Relaxed structures: V(110) on Ga-ended Ti2GaC(0001) (211 MAX structure)

The metal film is strained to fit the substrate, and the learned potential PET-MAD placed it. DFT then relaxed the substrate's upper half and the film's two nearest planes, with the rest of the film rigid.

The interface (16 C, 16 Ga, 32 Ti and 40 V atoms), relaxed in r2SCAN+rVV10:
104
Lattice="0 5.3021 0 -12.2447 0 0 0 0 30.558" pbc="T T F"
Ti -10.715 0.883 5.5
Ti -7.654 0.883 5.5
Ti -4.593 0.883 5.5
Ti -1.531 0.883 5.5
Ti -9.184 3.534 5.5
Ti -6.123 3.534 5.5
Ti -3.062 3.534 5.5
Ti -0.001 3.534 5.5
C -9.185 -0.001 6.615
C -6.124 -0.001 6.615
C -3.062 -0.001 6.615
C -0.001 -0.001 6.615
C -10.715 2.651 6.615
C -7.654 2.651 6.615
C -4.593 2.651 6.615
C -1.532 2.651 6.615
Ti -9.185 1.767 7.781
Ti -6.123 1.767 7.781
Ti -3.062 1.767 7.781
Ti -0.001 1.767 7.781
Ti -10.715 4.418 7.781
Ti -7.654 4.418 7.781
Ti -4.593 4.418 7.781
Ti -1.532 4.418 7.781
Ga -10.714 0.884 9.956
Ga -7.653 0.884 9.956
Ga -4.592 0.884 9.956
Ga -1.531 0.884 9.956
Ga -9.184 3.535 9.956
Ga -6.122 3.535 9.956
Ga -3.061 3.535 9.956
Ga 0 3.535 9.956
Ti -9.169 1.778 12.148
Ti -3.061 1.769 12.14
Ti -0.015 1.772 12.128
Ti -10.713 4.44 12.131
Ti -4.604 4.421 12.144
Ti -1.535 4.4 12.139
Ti -6.137 1.768 12.158
Ti -7.655 4.434 12.161
C -10.714 2.673 13.238
C -9.182 0.034 13.293
C -6.145 0.016 13.307
C -1.533 2.649 13.297
C -7.66 2.651 13.309
C -4.595 2.656 13.28
C -3.068 5.286 13.277
C -0.005 5.293 13.273
Ti -10.748 0.934 14.389
Ti -4.582 0.889 14.41
Ti -1.538 0.852 14.397
Ti -12.215 3.519 14.436
Ti -6.122 3.539 14.423
Ti -9.201 3.574 14.407
Ti -7.666 0.895 14.528
Ti -3.076 3.531 14.452
Ga -2.957 1.583 16.609
Ga -0.27 1.598 16.621
Ga -5.755 1.899 16.635
Ga -10.004 2.323 16.635
Ga -7.647 3.966 16.642
Ga -1.421 4.154 16.608
Ga -4.955 4.682 16.624
Ga -10.323 4.929 16.621
V -6.549 0.198 18.747
V -11.475 3.471 18.667
V -11.305 0.84 18.799
V -4.154 1.17 18.819
V -8.811 1.709 18.805
V -1.606 2.555 18.761
V -3.961 3.799 18.754
V -8.976 4.355 18.827
V -1.653 5.264 18.824
V -6.469 2.91 18.851
V -2.825 0.52 20.807
V -7.74 1.012 20.794
V -0.366 1.618 20.779
V -5.282 2.069 20.804
V -10.18 2.63 20.764
V -2.83 3.183 20.788
V -7.738 3.66 20.815
V -0.352 4.263 20.757
V -5.289 4.716 20.763
V -10.181 5.289 20.788
V -6.507 0.249 22.823
V -11.405 0.78 22.823
V -4.058 1.31 22.823
V -8.956 1.84 22.823
V -1.609 2.37 22.823
V -6.507 2.9 22.823
V -11.405 3.431 22.823
V -4.058 3.961 22.823
V -8.956 4.491 22.823
V -1.609 5.021 22.823
V -2.834 0.514 24.927
V -7.732 1.045 24.927
V -0.385 1.575 24.927
V -5.283 2.105 24.927
V -10.181 2.635 24.927
V -2.834 3.166 24.927
V -7.732 3.696 24.927
V -0.385 4.226 24.927
V -5.283 4.756 24.927
V -10.181 5.286 24.927

The substrate's slab alone (16 C, 16 Ga and 32 Ti atoms), relaxed in r2SCAN+rVV10:
64
Lattice="0 5.3021 0 -12.2447 0 0 0 0 30.558" pbc="T T F"
Ti -10.715 0.883 5.5
Ti -7.654 0.883 5.5
Ti -4.593 0.883 5.5
Ti -1.531 0.883 5.5
Ti -9.184 3.534 5.5
Ti -6.123 3.534 5.5
Ti -3.062 3.534 5.5
Ti -0.001 3.534 5.5
C -9.185 -0.001 6.615
C -6.124 -0.001 6.615
C -3.062 -0.001 6.615
C -0.001 -0.001 6.615
C -10.715 2.651 6.615
C -7.654 2.651 6.615
C -4.593 2.651 6.615
C -1.532 2.651 6.615
Ti -9.185 1.767 7.781
Ti -6.123 1.767 7.781
Ti -3.062 1.767 7.781
Ti -0.001 1.767 7.781
Ti -10.715 4.418 7.781
Ti -7.654 4.418 7.781
Ti -4.593 4.418 7.781
Ti -1.532 4.418 7.781
Ga -10.714 0.884 9.956
Ga -7.653 0.884 9.956
Ga -4.592 0.884 9.956
Ga -1.531 0.884 9.956
Ga -9.184 3.535 9.956
Ga -6.122 3.535 9.956
Ga -3.061 3.535 9.956
Ga 0 3.535 9.956
Ti -3.064 1.765 12.147
Ti 0 1.766 12.147
Ti -10.714 4.419 12.148
Ti -4.594 4.417 12.148
Ti -1.532 4.416 12.147
Ti -9.184 1.768 12.15
Ti -6.124 1.766 12.151
Ti -7.654 4.419 12.151
C -9.186 0.002 13.282
C -6.124 0.001 13.284
C -1.531 2.649 13.277
C -10.714 2.653 13.28
C -7.654 2.652 13.282
C -4.593 2.651 13.281
C -3.065 5.301 13.279
C -0.002 5.301 13.278
Ti -10.721 0.892 14.446
Ti -7.658 0.886 14.449
Ti -4.594 0.886 14.448
Ti -1.536 0.88 14.437
Ti -12.242 3.533 14.441
Ti -9.184 3.539 14.446
Ti -6.12 3.537 14.445
Ti -3.059 3.534 14.44
Ga -0.07 1.738 16.578
Ga -9.201 1.776 16.58
Ga -6.144 1.781 16.586
Ga -3.056 1.754 16.586
Ga -7.635 4.396 16.585
Ga -4.559 4.413 16.576
Ga -1.495 4.368 16.582
Ga -10.676 4.459 16.57

The substrate's slab alone (16 C, 16 Ga and 32 Ti atoms), relaxed in r2SCAN+rVV10:
64
Lattice="0 5.3021 0 -12.2447 0 0 0 0 30.558" pbc="T T F"
Ti -10.715 0.883 5.5
Ti -7.654 0.883 5.5
Ti -4.593 0.883 5.5
Ti -1.531 0.883 5.5
Ti -9.184 3.534 5.5
Ti -6.123 3.534 5.5
Ti -3.062 3.534 5.5
Ti -0.001 3.534 5.5
C -9.185 -0.001 6.615
C -6.124 -0.001 6.615
C -3.062 -0.001 6.615
C -0.001 -0.001 6.615
C -10.715 2.651 6.615
C -7.654 2.651 6.615
C -4.593 2.651 6.615
C -1.532 2.651 6.615
Ti -9.185 1.767 7.781
Ti -6.123 1.767 7.781
Ti -3.062 1.767 7.781
Ti -0.001 1.767 7.781
Ti -10.715 4.418 7.781
Ti -7.654 4.418 7.781
Ti -4.593 4.418 7.781
Ti -1.532 4.418 7.781
Ga -10.714 0.884 9.956
Ga -7.653 0.884 9.956
Ga -4.592 0.884 9.956
Ga -1.531 0.884 9.956
Ga -9.184 3.535 9.956
Ga -6.122 3.535 9.956
Ga -3.061 3.535 9.956
Ga 0 3.535 9.956
Ti -9.184 1.767 12.141
Ti -6.122 1.767 12.141
Ti -3.061 1.767 12.141
Ti 0 1.767 12.141
Ti -10.714 4.418 12.141
Ti -7.653 4.418 12.141
Ti -4.592 4.418 12.141
Ti -1.531 4.418 12.141
C -9.183 0 13.272
C -6.122 0 13.272
C -3.061 0 13.272
C 0 0 13.272
C -10.714 2.651 13.272
C -7.653 2.651 13.272
C -4.592 2.651 13.272
C -1.53 2.651 13.272
Ti -10.714 0.883 14.435
Ti -7.652 0.883 14.435
Ti -4.591 0.883 14.435
Ti -1.53 0.883 14.435
Ti -9.183 3.534 14.435
Ti -6.122 3.534 14.435
Ti -3.061 3.534 14.435
Ti 0 3.534 14.435
Ga -9.184 1.767 16.573
Ga -6.123 1.767 16.573
Ga -3.062 1.767 16.573
Ga -0.001 1.767 16.573
Ga -10.715 4.418 16.573
Ga -7.654 4.418 16.573
Ga -4.593 4.418 16.573
Ga -1.532 4.418 16.573

The strained film alone (40 V atoms), relaxed in r2SCAN+rVV10:
40
Lattice="0 5.3021 0 -12.2447 0 0 0 0 30.558" pbc="T T F"
V -6.74 0.186 19.122
V -11.638 0.716 19.122
V -4.291 1.247 19.122
V -9.189 1.777 19.122
V -1.842 2.307 19.122
V -6.74 2.837 19.122
V -11.638 3.367 19.122
V -4.291 3.898 19.122
V -9.189 4.428 19.122
V -1.842 4.958 19.122
V -3.067 0.452 21.034
V -7.965 0.983 21.034
V -0.618 1.513 21.034
V -5.516 2.043 21.034
V -10.414 2.573 21.034
V -3.067 3.104 21.034
V -7.965 3.634 21.034
V -0.618 4.164 21.034
V -5.516 4.694 21.034
V -10.414 5.224 21.034
V -6.74 0.188 23.081
V -11.638 0.719 23.081
V -4.291 1.249 23.081
V -9.189 1.779 23.081
V -1.842 2.309 23.081
V -6.74 2.84 23.081
V -11.638 3.37 23.081
V -4.291 3.9 23.081
V -9.189 4.43 23.081
V -1.842 4.96 23.081
V -3.067 0.454 25.185
V -7.965 0.984 25.185
V -0.618 1.514 25.185
V -5.516 2.044 25.185
V -10.414 2.574 25.185
V -3.067 3.105 25.185
V -7.965 3.635 25.185
V -0.618 4.165 25.185
V -5.516 4.695 25.185
V -10.414 5.226 25.185
